Relaxed point defects in ZnSiAg2Te4 (I-42m)

Each is one defect in a periodic cell, named by the atoms that it adds and removes. Nearby atoms may have rearranged, and its site needn't be the most stable one. Unless it was free, the lattice is the bulk crystal's, which may come from another functional.

Si in place of one Ag atom (Ag11Si7Te24Zn6, charge +3), relaxed in r2SCAN+rVV10:
48
Lattice="9.0729 3.0243 6.4356 3.0243 9.0729 -6.4356 -3.0243 9.0729 6.4356" pbc="T T T"
Si 3.002 12.107 -3.22
Te 1.596 10.6 -1.675
Te 4.393 13.657 -1.651
Te 7.643 10.502 -1.584
Te 1.504 4.458 -1.468
Te 4.472 7.526 -1.51
Zn 6.106 11.982 -0.056
Zn 0.128 6.154 0.015
Si 3.175 9.085 -0.035
Si 9.024 9.056 -0.008
Si 2.868 15.162 -0.008
Si 3.03 3.155 0.056
Zn 11.926 12.058 0.05
Te 4.429 16.537 1.437
Te 7.606 7.609 1.506
Te 1.654 7.751 1.484
Te 10.466 10.465 1.535
Te 4.519 10.557 1.498
Te 1.548 13.626 1.485
Te 7.499 13.681 1.46
Te 4.551 4.478 1.558
Te 1.513 1.616 1.674
Ag 8.992 12.13 3.139
Ag 3.063 6.068 3.176
Ag 0.061 9.134 3.234
Ag 2.993 12.047 3.237
Ag -0.047 15.052 3.218
Ag 5.948 15.123 3.227
Ag 3.008 18.057 3.248
Ag 6.08 9.07 3.251
Te 7.526 4.616 4.938
Te 4.581 13.499 4.925
Te 7.428 16.718 4.878
Te 4.606 7.505 4.965
Te -1.483 7.653 4.957
Te 7.552 10.639 4.956
Te 1.393 10.688 5.052
Si 6.011 5.965 6.426
Si 6.076 12.099 6.426
Zn 3.083 15.096 6.443
Zn 8.97 15.245 6.4
Zn 3.024 9.096 6.46
Te 4.688 10.59 7.93
Te 7.577 13.537 7.881
Te 7.532 7.477 8.096
Ag 3.137 12.042 9.638
Ag 6.09 15.081 9.576
Ag 6.091 9.122 9.77

Si in place of one Ag atom (Ag11Si7Te24Zn6, charge +1), relaxed in r2SCAN+rVV10:
48
Lattice="9.0729 3.0243 6.4356 3.0243 9.0729 -6.4356 -3.0243 9.0729 6.4356" pbc="T T T"
Ag 5.906 9.243 -3.258
Ag 3.014 6.127 -3.197
Si 3.025 11.903 -3.164
Te 1.566 4.473 -1.588
Te 4.455 7.705 -1.502
Te 7.596 10.575 -1.542
Te 4.349 13.642 -1.485
Te 1.424 10.581 -1.325
Zn 0.096 6.063 -0.029
Zn 6.055 6.098 -0.024
Si 9.02 9.137 0.009
Zn 6.055 12.071 0.008
Si 3.03 9.097 0.062
Si 2.962 15.195 0.058
Te 1.57 1.662 1.298
Te 4.53 4.438 1.426
Te 1.641 7.563 1.53
Te 7.609 7.65 1.499
Te 4.524 10.511 1.533
Te 10.5 10.567 1.506
Te 7.562 13.696 1.525
Te 4.412 16.666 1.533
Te 1.558 13.717 1.553
Ag 3.034 5.864 3.225
Ag 0.07 9.04 3.206
Ag 3.113 12.158 3.179
Ag 9.083 12.17 3.234
Ag 5.993 15.202 3.213
Ag 6.054 9.02 3.304
Te 1.569 10.625 4.843
Te 7.466 4.574 4.898
Te 4.561 7.427 4.949
Te -1.455 7.522 4.906
Te 4.622 13.578 4.95
Te 7.527 10.636 4.953
Te 7.443 16.738 4.971
Si 0.097 12.114 6.27
Si 6.039 5.979 6.435
Zn 3.035 9.064 6.442
Si 6.056 12.09 6.443
Zn 8.925 15.241 6.581
Te 4.683 10.551 7.927
Te 7.574 7.419 7.959
Te 7.49 13.498 7.993
Ag 3.075 12.017 9.562
Ag 6.01 15.102 9.623
Ag 6.123 8.962 9.697
Zn 5.989 12.053 12.802

Si in place of one Ag atom (Ag11Si7Te24Zn6, charge +2, atomic moments summing to 0.6 μB), relaxed in r2SCAN+rVV10:
48
Lattice="9.0729 3.0243 6.4356 3.0243 9.0729 -6.4356 -3.0243 9.0729 6.4356" pbc="T T T"
Ag 2.99 6.054 -3.208
Ag 5.995 9.103 -3.215
Si 3.017 12.019 -3.196
Te 7.619 10.551 -1.557
Te 4.37 13.664 -1.558
Te 1.535 4.459 -1.53
Te 4.466 7.616 -1.51
Te 1.502 10.583 -1.512
Zn 0.12 6.096 0.001
Zn 6.071 6.066 0.008
Si 3.096 9.093 0.002
Si 9.024 9.105 0
Zn 6.065 12.034 -0.025
Zn 11.986 12.058 -0.009
Si 2.919 15.187 0.024
Te 1.559 1.606 1.475
Te 4.528 4.452 1.49
Te 7.609 7.638 1.501
Te 1.651 7.655 1.507
Te 4.515 10.531 1.512
Te 10.484 10.521 1.521
Te 1.554 13.68 1.515
Te 7.529 13.681 1.496
Te 4.433 16.597 1.486
Ag 3.051 5.964 3.206
Ag 0.07 9.09 3.216
Ag 3.061 12.115 3.197
Ag 9.015 12.123 3.196
Ag 5.977 15.159 3.226
Ag 6.054 9.039 3.274
Te 7.497 4.594 4.916
Te -1.464 7.595 4.927
Te 1.488 10.664 4.938
Te 4.599 13.543 4.945
Te 7.438 16.732 4.927
Te 4.581 7.463 4.967
Te 7.533 10.615 4.967
Si 6.026 5.965 6.435
Si 6.07 12.096 6.433
Si 0.044 12.159 6.381
Zn 3.026 9.085 6.455
Zn 8.959 15.244 6.483
Te 4.685 10.578 7.93
Te 7.54 13.524 7.932
Te 7.542 7.444 8.032
Ag 3.101 12.037 9.593
Ag 6.046 15.094 9.594
Ag 6.106 9.051 9.735

Zn in place of one Ag atom (Ag31Si16Te64Zn17, charge +1), relaxed in r2SCAN+rVV10:
128
Lattice="12.0972 12.0972 0 -12.0972 12.0972 0 0 12.0972 12.8712" pbc="T T T"
Si 3.007 3.082 0.03
Zn 0.032 6.1 0.015
Zn 6.049 6.073 0
Si -3.025 9.085 0.001
Zn -6.057 12.113 0
Zn -0.009 12.116 0.001
Zn 12.044 12.08 0.032
Si 9.08 15.086 0.028
Te -4.473 7.614 1.491
Te 1.587 7.655 1.514
Te -7.616 10.531 1.492
Te -1.571 10.541 1.496
Te 4.483 10.536 1.5
Te -4.471 13.672 1.49
Te 1.568 13.678 1.497
Te 7.598 13.669 1.512
Te -7.6 16.589 1.514
Te -1.569 16.577 1.496
Te 4.468 16.582 1.489
Te -4.481 19.722 1.507
Te 1.57 19.711 1.492
Te -1.588 22.601 1.517
Te -1.525 4.467 1.568
Te -10.568 13.703 1.579
Zn -0.004 3.03 3.217
Ag -3.017 6.056 3.224
Ag 0.004 9.094 3.22
Ag -3.019 12.097 3.22
Ag 3.027 12.097 3.211
Ag 9.061 12.092 3.206
Ag -6.027 15.106 3.219
Ag -0.004 15.111 3.218
Ag 6.019 15.115 3.219
Ag -3.015 18.137 3.213
Ag 3.026 18.138 3.219
Ag -9.056 18.151 3.211
Ag -0.007 21.126 3.216
Ag -6.049 21.163 3.228
Ag 6.051 21.151 3.21
Ag 3.032 24.166 3.211
Te -1.472 7.539 4.926
Te -4.598 10.65 4.928
Te 1.451 10.671 4.941
Te -7.488 13.542 4.916
Te -1.463 13.566 4.943
Te 4.578 13.562 4.943
Te -10.679 16.674 4.853
Te -4.597 16.705 4.93
Te 1.444 16.703 4.93
Te 7.468 16.722 4.912
Te -7.518 19.614 4.942
Te -1.467 19.601 4.95
Te 4.581 19.614 4.939
Te 1.45 22.731 4.912
Te -4.597 22.759 4.936
Te -1.433 25.699 4.854
Zn 3.011 9.094 6.437
Si -6.043 12.096 6.437
Si -0.01 12.114 6.44
Si 6.04 12.113 6.432
Zn -9.048 15.108 6.395
Zn -3.033 15.135 6.438
Zn 3.006 15.138 6.434
Zn 9.039 15.172 6.397
Si -0.003 18.149 6.438
Si 12.04 18.145 6.405
Si -6.053 18.152 6.427
Si 6.03 18.165 6.441
Zn -3.034 21.182 6.438
Zn 3.018 21.175 6.443
Si 0.044 24.215 6.401
Zn 9.057 21.197 6.452
Te -1.441 10.646 7.947
Te -4.594 13.561 7.935
Te 1.457 13.56 7.935
Te -7.515 16.694 7.914
Te -1.454 16.696 7.938
Te 4.594 16.693 7.937
Te -10.653 19.558 7.891
Te -4.598 19.601 7.935
Te 1.447 19.611 7.937
Te 7.506 19.604 7.934
Te 4.59 22.748 7.933
Te -7.499 22.754 7.941
Te -1.441 22.793 7.895
Te -4.577 25.665 7.912
Te 1.468 25.678 7.907
Te -1.466 28.778 7.919
Ag -12.067 21.15 9.647
Ag -0.013 21.175 9.642
Ag -3.028 24.186 9.649
Ag 3.02 24.191 9.649
Ag 3.019 30.226 9.649
Ag -6.034 15.138 9.654
Ag 0.004 15.113 9.651
Ag -3.027 18.134 9.656
Ag 3.017 18.136 9.652
Ag -6.044 21.164 9.651
Ag 6.052 21.164 9.652
Ag -9.079 24.185 9.659
Ag 9.071 24.185 9.653
Ag -6.053 27.189 9.66
Ag 0.004 27.21 9.651
Ag -3.033 30.225 9.655
Te -1.562 13.669 11.384
Te -4.443 16.574 11.414
Te 1.547 16.595 11.388
Te -7.635 19.73 11.358
Te -1.572 19.718 11.379
Te 4.47 19.724 11.367
Te -4.483 22.632 11.371
Te 1.558 22.64 11.37
Te 7.61 22.638 11.376
Te -10.545 22.65 11.393
Te -7.674 25.789 11.408
Te -1.58 25.777 11.364
Te 4.475 25.789 11.356
Te -4.498 28.677 11.374
Te 1.554 28.684 11.373
Te -1.578 31.823 11.36
Si 3.03 21.193 12.86
Si 9.055 21.165 12.862
Zn 6.024 24.201 12.861
Si -3.028 27.231 12.865
Si 3.011 27.225 12.862
Zn -0.022 30.25 12.869
Zn 6.028 30.251 12.868
Si 3.011 33.272 12.869

One Ag vacancy (Ag31Si16Te64Zn16, charge -1), relaxed in r2SCAN+rVV10:
127
Lattice="12.0972 12.0972 0 -12.0972 12.0972 0 0 12.0972 12.8712" pbc="T T T"
Si -3.025 3.058 0.022
Zn -6.052 6.069 0.012
Zn 6.032 6.058 0.006
Si -9.086 9.097 0.006
Si -3.02 9.055 0.006
Si 3 9.053 0.015
Si 9.08 9.102 0.018
Zn -6.065 12.099 0.006
Zn 6.034 12.108 0.004
Si -9.094 15.094 0.031
Zn -0.012 18.162 0
Zn 0.04 0.12 0.082
Zn -0.049 5.958 0.084
Te -4.443 7.593 1.526
Te 1.587 7.573 1.52
Te -1.562 10.515 1.502
Te 4.475 10.513 1.497
Te -7.647 10.554 1.522
Te -4.478 13.67 1.502
Te 1.57 13.665 1.496
Te 7.62 13.656 1.497
Te -7.624 16.587 1.498
Te -1.572 16.579 1.497
Te 4.48 16.575 1.498
Te -4.478 19.73 1.501
Te 1.563 19.73 1.503
Te -1.578 22.673 1.511
Te -1.45 4.252 1.59
Te -10.659 13.903 1.62
Ag -2.895 5.956 3.132
Ag -9.186 12.17 3.121
Ag 0.01 9.031 3.214
Ag -6.051 9.057 3.191
Ag -3.018 12.079 3.214
Ag 3.039 12.088 3.217
Ag -6.074 15.097 3.22
Ag -0.002 15.109 3.218
Ag 6.069 15.118 3.224
Ag -3.025 18.14 3.219
Ag 3.031 18.145 3.213
Ag -6.057 21.149 3.243
Ag -0.012 21.184 3.216
Ag -9.146 18.008 3.308
Ag -2.945 24.293 3.302
Te -10.872 16.574 4.837
Te -1.231 25.783 4.815
Te -1.47 7.503 4.941
Te -4.617 10.653 4.926
Te 1.445 10.651 4.925
Te -7.555 13.543 4.919
Te -1.464 13.557 4.941
Te 4.596 13.564 4.94
Te -4.613 16.694 4.927
Te 1.45 16.703 4.932
Te 7.539 16.715 4.911
Te -7.541 19.573 4.922
Te -1.46 19.61 4.938
Te 4.597 19.607 4.938
Te -4.581 22.775 4.906
Te 1.459 22.757 4.93
Zn -2.926 27.186 6.344
Zn -3.036 9.08 6.424
Zn 3.017 9.08 6.43
Si -6.077 12.116 6.414
Si -0.001 12.102 6.434
Si 6.063 12.109 6.429
Zn -3.045 15.131 6.436
Zn 3.019 15.133 6.443
Zn -9.178 15.171 6.351
Si -12.068 18.141 6.411
Si -6.077 18.138 6.43
Si -0.01 18.149 6.435
Si 6.064 18.137 6.415
Zn -3.047 21.182 6.43
Zn 3.008 21.183 6.425
Si -0.04 24.214 6.398
Te -1.456 10.649 7.93
Te -4.608 13.551 7.926
Te 1.452 13.556 7.939
Te -7.547 16.674 7.896
Te -1.454 16.691 7.938
Te 4.609 16.694 7.932
Te -10.634 19.615 7.934
Te -4.609 19.591 7.922
Te 1.456 19.597 7.93
Te 7.5 19.604 7.927
Te -7.49 22.748 7.923
Te -1.461 22.732 7.925
Te 4.598 22.741 7.927
Te 1.448 25.628 7.919
Te -4.549 25.668 7.889
Te -1.448 28.812 7.926
Ag 6.052 21.162 9.648
Ag -3.036 24.177 9.649
Ag 3.008 24.168 9.648
Ag -6.022 27.195 9.64
Ag 0.007 27.209 9.628
Ag 6.031 27.218 9.639
Ag 0.002 15.113 9.676
Ag -3.03 18.137 9.66
Ag 3.027 18.128 9.653
Ag -0.012 21.136 9.663
Ag -12.081 21.183 9.667
Ag -6.043 21.162 9.652
Ag -9.072 24.175 9.66
Ag 9.062 24.181 9.653
Ag -3.021 30.237 9.654
Ag 3.03 30.233 9.654
Te -1.602 13.68 11.375
Te -4.504 16.59 11.377
Te 1.58 16.577 11.385
Te -7.63 19.738 11.384
Te -1.562 19.68 11.409
Te 4.47 19.731 11.368
Te -4.479 22.616 11.39
Te 1.555 22.616 11.38
Te 7.606 22.625 11.38
Te -10.55 22.675 11.419
Te -7.617 25.769 11.377
Te -1.577 25.775 11.358
Te 4.458 25.767 11.363
Te -4.483 28.683 11.378
Te 1.558 28.68 11.372
Te -1.578 31.838 11.373
Zn -0.019 24.197 12.867
Si -3.029 27.219 12.868
Si 3.016 27.226 12.868
